Relaxed point defects in PbPtBr6 (C2/c)

Each is one defect in a periodic cell, named by the atoms that it adds and removes. Nearby atoms may have rearranged, and its site needn't be the most stable one. Unless it was free, the lattice is the bulk crystal's, which may come from another functional.

Sb in place of one Pt atom (Br36Pb6Pt5Sb, atomic moments summing to 0.8 μB), relaxed in r2SCAN+rVV10:
48
Lattice="-9.7518 0 -0.2306 -0.1077 0 -10.6076 -4.8759 -13.7433 -0.1153" pbc="T T T"
Br -8.062 -9.221 -10.656
Br -3.15 -4.736 -10.524
Br -7.992 -0.319 -10.473
Br -9.721 -6.181 -10.083
Br -4.838 -1.691 -9.992
Br -5.049 -10.844 -9.949
Br -6.766 -6.903 -8.395
Br -11.593 -11.327 -8.312
Br -1.879 -2.404 -8.281
Pb -10.058 -8.549 -8.18
Pb -5.304 -13.311 -8.109
Pb -5.22 -4.074 -8.108
Br -7.966 -2.874 -7.853
Br -7.975 -11.941 -7.847
Br -3.049 -7.327 -7.728
Br -9.91 -6.216 -6.283
Br -5.042 -10.914 -6.185
Br -5.097 -1.7 -6.192
Br -12.941 -13.719 -5.881
Br -7.95 -9.055 -5.726
Pt -12.219 -6.814 -5.586
Br -3.149 -4.444 -5.599
Pt -7.369 -11.452 -5.484
Pt -7.396 -2.341 -5.497
Br -11.548 -9.179 -5.321
Br -6.714 -4.712 -5.253
Br -1.912 -0.105 -5.126
Br -9.696 -11.989 -4.784
Br -9.705 -2.938 -4.802
Br -4.764 -7.458 -4.66
Br -11.647 -6.283 -3.23
Br -6.763 -10.963 -3.122
Br -6.816 -1.829 -3.125
Br -12.896 -11.569 -2.889
Pb -9.435 -9.594 -2.857
Pb -9.552 -0.605 -2.898
Pb -4.644 -5.091 -2.733
Br -7.98 -6.758 -2.575
Br -3.108 -2.262 -2.457
Br -9.689 -12.062 -1.02
Br -9.898 -2.978 -1.009
Br -5.027 -7.474 -0.855
Br -11.627 -8.837 -0.616
Br -6.681 -13.685 -0.314
Sb -12.19 -11.449 -0.297
Br -6.714 -4.427 -0.326
Pt -7.326 -6.826 -0.178
Pt -2.433 -2.337 -0.069

Rh in place of one Pt atom (Br36Pb6Pt5Rh, charge -1), relaxed in r2SCAN+rVV10:
48
Lattice="-9.7518 0 -0.2306 -0.1077 0 -10.6076 -4.8759 -13.7433 -0.1153" pbc="T T T"
Br -11.714 -9.042 -10.87
Pt -7.42 -6.86 -10.773
Br -6.773 -13.653 -10.741
Br -6.787 -4.46 -10.737
Br -4.891 -10.858 -10.071
Br -9.73 -6.231 -10.124
Br -4.864 -1.66 -10.034
Br -11.775 -11.686 -8.468
Br -6.887 -7.144 -8.365
Pb -9.914 -8.591 -8.267
Br -2.025 -2.584 -8.256
Pb -4.833 -12.996 -8.142
Pb -4.956 -3.904 -8.076
Br -7.902 -11.736 -7.888
Br -7.892 -2.566 -7.872
Br -3.042 -7.142 -7.789
Br -9.933 -6.276 -6.255
Br -5.043 -10.826 -6.092
Br -5.032 -1.676 -6.093
Br -12.849 -13.637 -5.605
Br -11.638 -9.268 -5.579
Pt -7.368 -11.453 -5.476
Br -8.021 -9.064 -5.543
Pt -7.36 -2.29 -5.459
Pt -2.501 -6.872 -5.379
Br -6.744 -4.692 -5.431
Br -3.115 -4.47 -5.406
Br -1.839 -0.099 -5.295
Br -9.692 -12.081 -4.862
Br -9.679 -2.887 -4.813
Br -4.829 -7.484 -4.744
Br -11.72 -6.597 -3.196
Br -6.829 -11.172 -3.065
Br -6.817 -2.019 -3.049
Pb -9.906 -9.907 -2.816
Pb -4.903 -5.257 -2.762
Pb -9.7 -0.569 -2.806
Br -12.711 -11.215 -2.716
Br -7.834 -6.574 -2.582
Br -2.972 -2.017 -2.473
Br -9.846 -12.041 -0.883
Br -9.88 -2.928 -0.945
Br -4.996 -7.501 -0.804
Rh -12.19 -11.451 -0.288
Br -7.963 -9.249 -0.215
Br -7.897 -0.117 -0.2
Br -3.069 -4.7 -0.101
Pt -2.438 -2.299 -0.065

Rh in place of one Pt atom (Br36Pb6Pt5Rh, charge +1), relaxed in r2SCAN+rVV10:
48
Lattice="-9.7518 0 -0.2306 -0.1077 0 -10.6076 -4.8759 -13.7433 -0.1153" pbc="T T T"
Rh -11.961 -11.461 -10.851
Br -7.886 -0.014 -10.758
Br -6.617 -13.651 -10.686
Br -6.987 -4.554 -10.745
Br -9.981 -6.351 -10.24
Br -4.621 -10.845 -10.06
Br -4.912 -1.578 -10.14
Br -11.524 -11.645 -8.393
Br -7.112 -7.196 -8.408
Br -2.129 -2.596 -8.272
Pb -4.935 -3.873 -8.059
Pb -4.679 -12.963 -8.003
Pb -9.979 -8.563 -8.003
Br -7.69 -11.732 -7.926
Br -7.909 -2.411 -7.9
Br -3.11 -7.157 -7.76
Br -10.02 -6.245 -6.154
Br -5.021 -1.689 -6.08
Br -4.929 -10.783 -6.039
Br -7.969 -9.079 -5.556
Br -6.837 -4.709 -5.557
Br -12.756 -13.61 -5.514
Pt -7.253 -11.464 -5.503
Br -11.689 -9.242 -5.481
Pt -7.36 -2.288 -5.478
Br -3.227 -4.462 -5.409
Br -1.734 -0.099 -5.351
Pt -2.608 -6.845 -5.335
Br -9.588 -12.115 -4.951
Br -9.7 -2.88 -4.877
Br -4.938 -7.485 -4.766
Br -6.765 -11.191 -3.075
Pb -9.729 -9.872 -3.098
Br -11.907 -6.54 -3.149
Br -6.812 -2.169 -3.052
Pb -9.799 -0.667 -2.904
Pb -5.135 -5.262 -2.804
Br -12.395 -11.314 -2.672
Br -8.066 -6.665 -2.633
Br -2.904 -1.865 -2.504
Br -9.901 -2.933 -0.87
Br -5.207 -7.523 -0.829
Br -9.564 -12.019 -0.716
Br -11.535 -9.049 -0.272
Br -8.049 -9.377 -0.206
Pt -7.556 -6.942 -0.207
Br -3.225 -4.6 -0.189
Pt -2.466 -2.234 -0.087

Rh in place of one Pt atom (Br36Pb6Pt5Rh, charge +3), relaxed in r2SCAN+rVV10:
48
Lattice="-9.7518 0 -0.2306 -0.1077 0 -10.6076 -4.8759 -13.7433 -0.1153" pbc="T T T"
Rh -11.858 -11.508 -10.777
Br -8.106 -9.397 -10.759
Br -7.8 -0.058 -10.525
Br -10.005 -6.359 -10.366
Br -4.86 -1.574 -10.14
Br -4.538 -10.87 -9.959
Br -11.408 -11.476 -8.355
Br -7.165 -7.073 -8.438
Br -2.059 -2.511 -8.259
Pb -5.032 -13.143 -8.09
Pb -4.939 -3.869 -8.076
Pb -10.081 -8.478 -8.021
Br -7.862 -11.891 -7.93
Br -7.855 -2.599 -7.925
Br -3.156 -7.145 -7.722
Br -5.029 -10.843 -6.175
Br -10.046 -6.206 -6.139
Br -5.028 -1.653 -6.1
Br -12.844 -13.637 -5.693
Br -8.012 -9.095 -5.663
Pt -7.342 -11.493 -5.535
Br -6.772 -4.709 -5.454
Pt -7.345 -2.296 -5.507
Br -11.727 -9.197 -5.404
Br -3.228 -4.407 -5.414
Pt -2.64 -6.797 -5.3
Br -1.831 -0.127 -5.287
Br -9.67 -12.091 -4.876
Br -9.684 -2.918 -4.914
Br -4.953 -7.449 -4.718
Br -6.776 -11.089 -3.148
Pb -9.623 -9.683 -3.113
Br -11.888 -6.465 -3.126
Br -6.843 -2.013 -3.079
Pb -9.739 -0.734 -2.958
Br -8.072 -6.831 -2.692
Pb -4.92 -5.217 -2.664
Br -12.429 -11.442 -2.549
Br -2.874 -1.933 -2.501
Br -9.849 -2.927 -0.864
Br -5.192 -7.522 -0.796
Br -9.494 -12.062 -0.722
Br -11.471 -9.069 -0.312
Pt -7.572 -6.955 -0.251
Br -6.889 -4.567 -0.263
Br -6.495 -13.619 -0.174
Br -3.158 -4.59 -0.103
Pt -2.411 -2.221 -0.082

Rh in place of one Pt atom (Br36Pb6Pt5Rh, charge +2, atomic moments summing to 0.9 μB), relaxed in r2SCAN+rVV10:
48
Lattice="-9.7518 0 -0.2306 -0.1077 0 -10.6076 -4.8759 -13.7433 -0.1153" pbc="T T T"
Br -6.618 -13.639 -10.754
Rh -11.886 -11.504 -10.793
Br -8.09 -9.362 -10.755
Br -7.811 -0.069 -10.551
Br -9.978 -6.334 -10.344
Br -4.88 -1.598 -10.131
Br -4.57 -10.884 -9.979
Br -11.45 -11.488 -8.38
Br -7.117 -7.046 -8.426
Br -2.085 -2.55 -8.257
Pb -5.012 -13.187 -8.066
Pb -10.009 -8.454 -8.02
Pb -4.955 -3.909 -8.009
Br -7.877 -11.857 -7.912
Br -7.899 -2.585 -7.916
Br -3.108 -7.176 -7.743
Br -5.036 -10.845 -6.186
Br -10.01 -6.215 -6.136
Br -5.047 -1.657 -6.121
Br -12.852 -13.614 -5.681
Br -8.005 -9.087 -5.639
Pt -7.349 -11.486 -5.514
Br -6.784 -4.685 -5.451
Pt -7.373 -2.277 -5.504
Br -11.703 -9.235 -5.417
Br -3.195 -4.446 -5.432
Pt -2.596 -6.838 -5.322
Br -1.836 -0.12 -5.282
Br -9.699 -2.905 -4.894
Br -9.669 -12.088 -4.838
Br -4.929 -7.463 -4.744
Br -6.765 -11.093 -3.133
Pb -9.64 -9.656 -3.111
Br -11.88 -6.496 -3.144
Br -6.84 -1.985 -3.083
Pb -9.728 -0.737 -2.947
Pb -4.954 -5.232 -2.769
Br -8.052 -6.784 -2.678
Br -12.448 -11.419 -2.553
Br -2.887 -1.933 -2.498
Br -9.871 -2.94 -0.857
Br -5.171 -7.501 -0.804
Br -9.512 -12.061 -0.735
Br -11.471 -9.055 -0.316
Br -6.865 -4.542 -0.258
Pt -7.539 -6.923 -0.24
Br -3.188 -4.606 -0.123
Pt -2.438 -2.242 -0.079

Rh in place of one Pt atom (Br72Pb12Pt11Rh, atomic moments summing to 0.9 μB), relaxed in r2SCAN+rVV10:
96
Lattice="-9.6441 0 10.3769 4.8759 13.7433 0.1153 -9.8595 0 -10.8382" pbc="T T T"
Br -6.889 11.16 -8.367
Br -6.914 2.065 -8.338
Pb -9.715 0.719 -8.14
Br -7.903 6.607 -7.886
Br -9.914 2.931 -6.186
Br -5.044 7.481 -6.102
Pt -12.242 2.295 -5.591
Br -12.888 4.687 -5.621
Br -7.958 0.113 -5.483
Pt -7.373 6.878 -5.471
Br -7.985 9.277 -5.511
Br -6.755 4.481 -5.424
Br -6.721 13.647 -5.445
Br -1.871 9.055 -5.321
Pt -2.479 11.454 -5.348
Br -14.571 1.659 -4.995
Br -9.703 6.276 -4.847
Br -4.815 1.686 -4.731
Br -4.809 10.855 -4.726
Br -11.738 2.543 -3.171
Br -11.706 11.728 -3.179
Br -6.846 7.145 -3.061
Pb -14.771 3.873 -3.048
Br -1.97 2.576 -2.948
Pb -9.797 8.514 -2.881
Br -1.952 11.709 -2.934
Pb -4.902 3.938 -2.775
Pb -4.9 13.118 -2.763
Br -12.722 7.172 -2.699
Pb -0.025 8.517 -2.655
Br -7.847 2.563 -2.582
Br -7.831 11.738 -2.59
Br -2.949 7.142 -2.467
Br -14.73 1.717 -0.976
Br -14.722 10.842 -1.033
Br -9.884 6.256 -0.913
Br -4.984 1.692 -0.805
Br -4.989 10.852 -0.794
Br -0.102 6.249 -0.674
Rh -17.062 2.297 -0.401
Br -16.473 4.683 -0.379
Br -12.861 4.477 -0.333
Pt -12.213 6.874 -0.286
Br -12.775 13.652 -0.307
Br -11.557 0.111 -0.243
Pt -7.313 2.294 -0.173
Br -7.943 9.065 -0.22
Br -11.568 9.267 -0.23
Pt -7.317 11.464 -0.177
Br -3.069 4.478 -0.102
Br -6.7 4.693 -0.134
Pt -2.432 6.868 -0.051
Br -3.049 13.637 -0.096
Br -1.765 0.113 -0.01
Br 1.82 9.067 0
Br -1.808 9.267 -0.007
Pt 2.463 11.459 0.058
Br -14.53 7.494 0.344
Br -9.648 12.084 0.445
Br -9.642 2.897 0.459
Br 0.107 2.876 0.634
Br -4.761 7.48 0.564
Br 0.133 12.076 0.683
Br -11.687 6.588 2.126
Br -6.78 2.024 2.237
Br -6.8 11.19 2.239
Pb -14.631 5.228 2.306
Pb -9.726 0.65 2.429
Br -1.92 6.594 2.362
Pb -9.726 9.814 2.426
Pb -4.849 5.215 2.532
Br -12.652 2.012 2.603
Br -12.642 11.193 2.615
Br -7.799 6.622 2.703
Pb 0.048 9.82 2.653
Br -2.886 2.046 2.827
Br -2.907 11.187 2.834
Br -9.809 2.903 4.386
Br -9.793 12.057 4.401
Br -4.942 7.478 4.495
Br -0.049 12.058 4.618
Pt -12.133 2.295 5.016
Br -12.762 4.69 4.967
Br -7.872 0.11 5.082
Br -6.668 4.476 5.137
Pt -7.272 6.878 5.118
Br -7.88 9.276 5.091
Pt -2.379 11.456 5.245
Br -6.63 13.642 5.18
Br -1.767 9.057 5.284
Br -9.602 6.275 5.746
Br -4.706 10.853 5.877
Br -6.752 7.137 7.532
Pb -4.762 13.106 7.844
Br -7.706 2.531 7.996
Br -7.705 11.745 8.022

Na in place of one Pb atom (Br36NaPb5Pt6, charge -1), relaxed in r2SCAN+rVV10:
48
Lattice="-9.7518 0 -0.2306 -0.1077 0 -10.6076 -4.8759 -13.7433 -0.1153" pbc="T T T"
Pt -12.319 -11.446 -10.89
Br -8.015 -9.295 -10.662
Br -3.173 -4.747 -10.598
Br -8.039 -0.096 -10.545
Br -9.739 -6.295 -10.108
Br -4.914 -1.706 -10.107
Br -4.849 -10.857 -9.923
Br -11.559 -11.414 -8.529
Br -6.764 -6.939 -8.412
Br -2.053 -2.447 -8.271
Pb -9.964 -8.682 -8.184
Pb -5.108 -3.927 -8.088
Na -5.214 -13.172 -8.029
Br -7.911 -11.776 -7.846
Br -2.986 -7.333 -7.76
Br -7.943 -2.784 -7.843
Br -9.894 -6.258 -6.282
Br -5.077 -1.65 -6.178
Br -5.006 -10.887 -6.074
Br -12.947 -13.665 -5.822
Br -7.934 -9.028 -5.635
Pt -12.209 -6.857 -5.605
Br -3.107 -4.468 -5.568
Pt -7.341 -11.433 -5.467
Pt -7.38 -2.284 -5.469
Br -11.556 -9.235 -5.383
Br -6.701 -4.674 -5.266
Br -1.876 -0.081 -5.168
Br -9.698 -12 -4.838
Br -4.773 -7.461 -4.712
Br -9.672 -2.894 -4.748
Br -11.669 -6.388 -3.223
Br -6.814 -11.043 -3.053
Br -6.803 -1.803 -3.093
Pb -9.497 -9.703 -2.835
Pb -4.663 -5.113 -2.753
Pb -9.558 -0.503 -2.798
Br -12.929 -11.455 -2.666
Br -7.984 -6.819 -2.591
Br -3.042 -2.262 -2.505
Br -9.904 -12.07 -1.021
Br -5.019 -7.5 -0.887
Br -9.883 -2.921 -0.901
Br -11.627 -9.043 -0.509
Br -6.724 -13.677 -0.272
Br -6.746 -4.479 -0.339
Pt -7.323 -6.882 -0.196
Pt -2.468 -2.33 -0.086

Na in place of one Pb atom (Br36NaPb5Pt6, charge +1, atomic moments summing to 1.6 μB), loosely relaxed in r2SCAN+rVV10:
48
Lattice="-9.7518 0 -0.2306 -0.1077 0 -10.6076 -4.8759 -13.7433 -0.1153" pbc="T T T"
Pt -12.174 -11.526 -10.751
Br -7.933 -9.287 -10.76
Br -6.681 -13.593 -10.65
Pt -2.512 -2.23 -10.645
Br -7.901 -0.168 -10.463
Br -9.732 -6.23 -10.249
Br -4.833 -1.617 -10.002
Br -4.612 -10.866 -9.547
Br -11.306 -11.558 -8.419
Br -6.879 -6.978 -8.381
Pb -9.931 -8.369 -8.227
Br -1.99 -2.606 -8.246
Pb -5.029 -3.907 -8.056
Br -8.199 -11.764 -7.985
Br -7.924 -2.747 -7.877
Na -0.163 -0.106 -7.931
Br -3.022 -7.24 -7.764
Br -5.204 -10.841 -6.426
Br -9.943 -6.215 -6.224
Br -5.102 -1.635 -6.115
Br -13.003 -13.62 -5.825
Pt -7.472 -11.465 -5.64
Br -8.042 -9.042 -5.645
Br -3.134 -4.457 -5.465
Pt -7.425 -2.248 -5.488
Br -11.64 -9.251 -5.401
Pt -2.509 -6.864 -5.351
Br -1.985 -0.119 -5.432
Br -6.744 -4.625 -5.305
Br -9.742 -2.888 -4.86
Br -9.744 -12.024 -4.81
Br -4.831 -7.48 -4.731
Br -6.763 -11.155 -3.278
Br -11.707 -6.483 -3.191
Br -6.921 -1.791 -3.093
Pb -9.79 -0.641 -2.924
Pb -9.492 -9.597 -2.831
Pb -4.766 -5.209 -2.769
Br -7.829 -6.742 -2.624
Br -13.066 -11.456 -2.398
Br -2.968 -1.916 -2.443
Br -9.864 -12.117 -1.114
Br -9.846 -2.863 -0.926
Br -4.937 -7.467 -0.761
Br -11.525 -9.106 -0.41
Br -6.703 -4.452 -0.266
Pt -7.28 -6.858 -0.2
Br -3.056 -4.618 -0.105

Na in place of one Pb atom (Br36NaPb5Pt6, atomic moments summing to 0.8 μB), relaxed in r2SCAN+rVV10:
48
Lattice="-9.7518 0 -0.2306 -0.1077 0 -10.6076 -4.8759 -13.7433 -0.1153" pbc="T T T"
Pt -12.19 -11.502 -10.839
Br -7.956 -9.286 -10.759
Br -6.699 -13.621 -10.666
Pt -2.506 -2.266 -10.646
Br -7.901 -0.149 -10.534
Br -9.729 -6.245 -10.212
Br -4.823 -1.634 -10.015
Br -4.611 -10.912 -9.591
Br -11.346 -11.519 -8.497
Br -6.874 -7.013 -8.372
Pb -9.906 -8.45 -8.209
Br -1.98 -2.6 -8.241
Pb -5.025 -3.886 -8.068
Br -8.154 -11.673 -7.928
Br -7.936 -2.749 -7.874
Na -0.155 -0.026 -7.945
Br -3.016 -7.238 -7.769
Br -5.204 -10.896 -6.349
Br -9.938 -6.209 -6.252
Br -5.113 -1.633 -6.132
Br -13.003 -13.637 -5.829
Pt -7.481 -11.448 -5.559
Br -8.015 -9.018 -5.588
Br -3.141 -4.449 -5.463
Pt -7.428 -2.262 -5.484
Br -11.619 -9.236 -5.424
Pt -2.496 -6.85 -5.361
Br -2.003 -0.101 -5.383
Br -6.743 -4.643 -5.305
Br -9.793 -11.998 -4.819
Br -9.741 -2.884 -4.832
Br -4.81 -7.481 -4.717
Br -6.791 -11.162 -3.197
Br -11.695 -6.465 -3.202
Br -6.903 -1.803 -3.096
Pb -9.54 -9.648 -2.851
Pb -9.769 -0.605 -2.88
Pb -4.783 -5.207 -2.761
Br -7.835 -6.72 -2.607
Br -13.038 -11.429 -2.504
Br -2.967 -1.972 -2.441
Br -9.836 -12.09 -1.119
Br -9.836 -2.879 -0.929
Br -4.949 -7.485 -0.774
Br -11.55 -9.076 -0.456
Pt -7.284 -6.865 -0.189
Br -6.695 -4.459 -0.243
Br -3.048 -4.658 -0.086

Mn in place of one Pt atom (Br36MnPb6Pt5, charge +3), relaxed in r2SCAN+rVV10:
48
Lattice="-9.7518 0 -0.2306 -0.1077 0 -10.6076 -4.8759 -13.7433 -0.1153" pbc="T T T"
Br -11.558 -9.246 -10.707
Br -6.82 -4.568 -10.744
Br -9.843 -6.267 -10.275
Br -4.83 -1.677 -10.275
Mn -11.784 -11.549 -10.223
Br -7.684 -0.01 -10.142
Br -4.42 -10.956 -9.789
Br -7.012 -7.224 -8.424
Br -2.005 -2.52 -8.334
Pb -9.821 -8.28 -8.102
Br -7.957 -2.556 -8.07
Pb -5.273 -13.343 -8.006
Br -7.957 -11.77 -7.974
Br -11.278 -11.381 -8.042
Pb -4.759 -4.054 -8.002
Br -3.104 -7.091 -7.757
Br -5.073 -1.614 -6.33
Br -5.157 -10.815 -6.234
Br -10.009 -6.219 -6.084
Br -12.902 -13.559 -5.879
Pt -7.392 -2.213 -5.686
Br -8.094 -9.051 -5.567
Br -6.797 -4.622 -5.615
Pt -7.466 -11.448 -5.544
Br -11.817 -9.233 -5.384
Br -3.177 -4.412 -5.405
Pt -2.622 -6.826 -5.318
Br -1.979 -0.096 -5.328
Br -9.718 -2.835 -5.04
Br -9.75 -12.076 -4.813
Br -4.966 -7.422 -4.8
Br -6.841 -1.956 -3.266
Br -6.869 -11.119 -3.167
Pb -9.872 -9.693 -3.092
Br -11.879 -6.56 -3.134
Pb -9.73 -0.69 -3.043
Pb -5.025 -5.265 -2.737
Br -7.941 -6.635 -2.647
Br -2.83 -1.911 -2.573
Br -12.31 -11.606 -2.247
Br -9.769 -2.838 -0.956
Br -5.085 -7.554 -0.834
Br -9.632 -12.138 -0.386
Br -7.947 -9.377 -0.268
Br -6.517 -13.577 -0.225
Pt -7.429 -6.94 -0.234
Br -3.036 -4.594 -0.202
Pt -2.357 -2.209 -0.165

Mn in place of one Pt atom (Br36MnPb6Pt5, charge +1, atomic moments summing to 2.1 μB), relaxed in r2SCAN+rVV10:
48
Lattice="-9.7518 0 -0.2306 -0.1077 0 -10.6076 -4.8759 -13.7433 -0.1153" pbc="T T T"
Pt -7.403 -6.878 -10.772
Br -8.011 -0.075 -10.769
Br -6.739 -13.655 -10.735
Br -6.78 -4.482 -10.724
Br -4.876 -10.864 -10.101
Br -9.727 -6.233 -10.139
Br -4.868 -1.65 -10.05
Br -11.807 -11.623 -8.513
Br -6.903 -7.186 -8.358
Br -2.013 -2.566 -8.261
Pb -9.848 -8.465 -8.156
Pb -4.949 -13.047 -8.031
Pb -4.896 -3.885 -8.02
Br -7.875 -11.713 -7.895
Br -7.84 -2.524 -7.906
Br -3.016 -7.133 -7.779
Br -9.929 -6.27 -6.166
Br -5.045 -10.812 -6.081
Br -4.998 -1.669 -6.064
Br -12.822 -13.617 -5.641
Pt -7.372 -11.451 -5.474
Br -11.663 -9.288 -5.548
Br -8.021 -9.062 -5.504
Br -6.747 -4.678 -5.462
Pt -7.339 -2.274 -5.486
Pt -2.515 -6.887 -5.353
Br -3.107 -4.482 -5.375
Br -1.843 -0.097 -5.331
Br -9.698 -12.096 -4.87
Br -9.677 -2.886 -4.902
Br -4.856 -7.492 -4.774
Br -11.766 -6.641 -3.164
Br -6.871 -11.19 -3.053
Br -6.839 -2.024 -3.06
Pb -9.796 -9.87 -2.913
Pb -9.752 -0.682 -2.917
Pb -4.954 -5.272 -2.822
Br -12.708 -11.279 -2.671
Br -7.832 -6.589 -2.579
Br -2.951 -1.983 -2.483
Br -9.875 -2.924 -0.938
Br -9.881 -12.043 -0.848
Br -4.981 -7.512 -0.792
Mn -12.206 -11.451 -0.289
Br -11.608 -9.09 -0.297
Br -8.001 -9.245 -0.227
Br -3.068 -4.68 -0.11
Pt -2.445 -2.283 -0.069

Mn in place of one Pt atom (Br36MnPb6Pt5, charge -1, atomic moments summing to 3.8 μB), relaxed in r2SCAN+rVV10:
48
Lattice="-9.7518 0 -0.2306 -0.1077 0 -10.6076 -4.8759 -13.7433 -0.1153" pbc="T T T"
Mn -12.297 -11.454 -10.893
Pt -7.437 -6.826 -10.774
Br -6.734 -13.696 -10.746
Br -6.782 -4.431 -10.74
Br -7.977 -0.185 -10.749
Br -5.046 -10.882 -10.05
Br -9.737 -6.182 -10.113
Br -4.835 -1.658 -10.028
Br -11.785 -11.614 -8.519
Br -6.907 -7.121 -8.368
Pb -9.97 -8.546 -8.298
Br -2.002 -2.616 -8.256
Pb -4.96 -13.019 -8.186
Pb -4.951 -3.906 -8.076
Br -7.956 -11.811 -7.863
Br -7.878 -2.563 -7.866
Br -3.069 -7.161 -7.788
Br -9.951 -6.279 -6.258
Br -5.058 -10.825 -6.144
Br -5.016 -1.668 -6.098
Br -12.838 -13.626 -5.626
Br -11.65 -9.279 -5.555
Br -8.036 -9.071 -5.585
Pt -7.369 -11.454 -5.476
Pt -7.342 -2.279 -5.459
Pt -2.517 -6.883 -5.379
Br -6.738 -4.685 -5.429
Br -3.121 -4.477 -5.412
Br -1.824 -0.094 -5.252
Br -9.679 -12.082 -4.808
Br -9.66 -2.884 -4.81
Br -4.844 -7.492 -4.74
Br -11.735 -6.596 -3.202
Br -6.778 -11.098 -3.089
Br -6.79 -2.004 -3.05
Pb -9.778 -9.885 -2.768
Pb -4.908 -5.248 -2.767
Pb -9.64 -0.611 -2.776
Br -12.701 -11.294 -2.662
Br -7.857 -6.539 -2.583
Br -2.953 -2.04 -2.472
Br -9.875 -2.976 -0.958
Br -9.689 -12.019 -0.9
Br -5.025 -7.498 -0.813
Br -11.634 -8.978 -0.319
Br -7.999 -9.206 -0.213
Br -3.078 -4.727 -0.099
Pt -2.422 -2.333 -0.066

Mn in place of one Pt atom (Br36MnPb6Pt5, charge -3, atomic moments summing to 2.1 μB), relaxed in r2SCAN+rVV10:
48
Lattice="-9.7518 0 -0.2306 -0.1077 0 -10.6076 -4.8759 -13.7433 -0.1153" pbc="T T T"
Br -6.702 -13.562 -10.757
Br -3.167 -4.738 -10.67
Pt -2.508 -2.271 -10.66
Br -7.985 -0.098 -10.728
Br -9.774 -6.233 -10.168
Br -4.838 -10.811 -10.021
Br -4.822 -1.628 -10.031
Br -6.954 -7.157 -8.359
Br -11.732 -11.661 -8.283
Pb -9.965 -8.508 -8.26
Br -2.011 -2.553 -8.226
Pb -4.743 -12.991 -8.059
Pb -4.974 -3.888 -8.124
Br -7.872 -2.56 -7.975
Br -7.851 -11.764 -7.905
Br -3.066 -7.067 -7.9
Br -9.94 -6.248 -6.257
Br -5.056 -10.785 -6.085
Br -5.019 -1.685 -6.109
Br -12.822 -13.663 -5.555
Br -11.668 -9.24 -5.633
Br -8.065 -9.068 -5.56
Pt -7.369 -11.453 -5.477
Br -6.732 -4.716 -5.461
Pt -7.344 -2.317 -5.461
Pt -2.515 -6.841 -5.378
Br -3.122 -4.44 -5.373
Br -1.797 -0.095 -5.279
Br -9.683 -12.119 -4.87
Br -9.672 -2.912 -4.816
Br -4.837 -7.471 -4.724
Br -6.885 -11.144 -3.05
Br -11.733 -6.601 -3.093
Br -12.756 -11.243 -2.902
Pb -9.997 -9.913 -2.899
Br -6.798 -2.087 -2.939
Pb -9.652 -0.647 -2.817
Pb -4.87 -5.27 -2.697
Br -7.84 -6.603 -2.613
Br -2.915 -2.014 -2.479
Br -9.901 -12.094 -0.935
Br -9.838 -2.925 -0.908
Br -5.035 -7.536 -0.804
Mn -12.191 -11.454 -0.288
Br -11.63 -9.065 -0.341
Br -8.037 -9.342 -0.204
Pt -7.351 -6.89 -0.179
Br -6.684 -4.426 -0.16

Mn in place of one Pt atom (Br36MnPb6Pt5, atomic moments summing to 2.9 μB), relaxed in r2SCAN+rVV10:
48
Lattice="-9.7518 0 -0.2306 -0.1077 0 -10.6076 -4.8759 -13.7433 -0.1153" pbc="T T T"
Mn -12.242 -11.421 -10.794
Br -8.047 -9.216 -10.787
Pt -7.409 -6.824 -10.767
Br -3.1 -4.639 -10.657
Br -7.894 -0.043 -10.515
Br -9.731 -6.196 -10.162
Br -4.787 -1.64 -10.014
Br -4.786 -10.841 -9.942
Br -11.611 -11.391 -8.45
Br -6.883 -7.047 -8.351
Pb -9.958 -8.54 -8.282
Br -1.905 -2.458 -8.25
Pb -5.146 -13.201 -8.1
Pb -5 -3.962 -8.114
Br -7.923 -11.829 -7.881
Br -7.871 -2.689 -7.883
Br -3.046 -7.227 -7.764
Br -9.934 -6.303 -6.222
Br -5.082 -10.875 -6.121
Br -5.028 -1.691 -6.137
Br -12.871 -13.654 -5.755
Br -8.05 -9.106 -5.575
Pt -7.399 -11.488 -5.473
Br -11.669 -9.296 -5.463
Br -3.108 -4.494 -5.456
Pt -7.344 -2.3 -5.49
Pt -2.507 -6.895 -5.355
Br -6.715 -4.692 -5.385
Br -1.884 -0.142 -5.273
Br -9.72 -12.115 -4.813
Br -9.664 -2.921 -4.841
Br -4.838 -7.498 -4.716
Br -11.714 -6.56 -3.185
Br -6.847 -11.16 -3.075
Br -6.81 -1.922 -3.082
Pb -9.719 -0.64 -2.952
Pb -9.801 -9.853 -2.892
Pb -4.891 -5.256 -2.782
Br -12.71 -11.382 -2.583
Br -7.816 -6.582 -2.582
Br -2.91 -2.01 -2.464
Br -9.788 -2.843 -0.926
Br -9.832 -12 -0.827
Br -4.974 -7.46 -0.76
Br -11.619 -9.03 -0.37
Br -6.607 -13.586 -0.191
Br -6.658 -4.427 -0.164
Pt -2.358 -2.245 -0.055
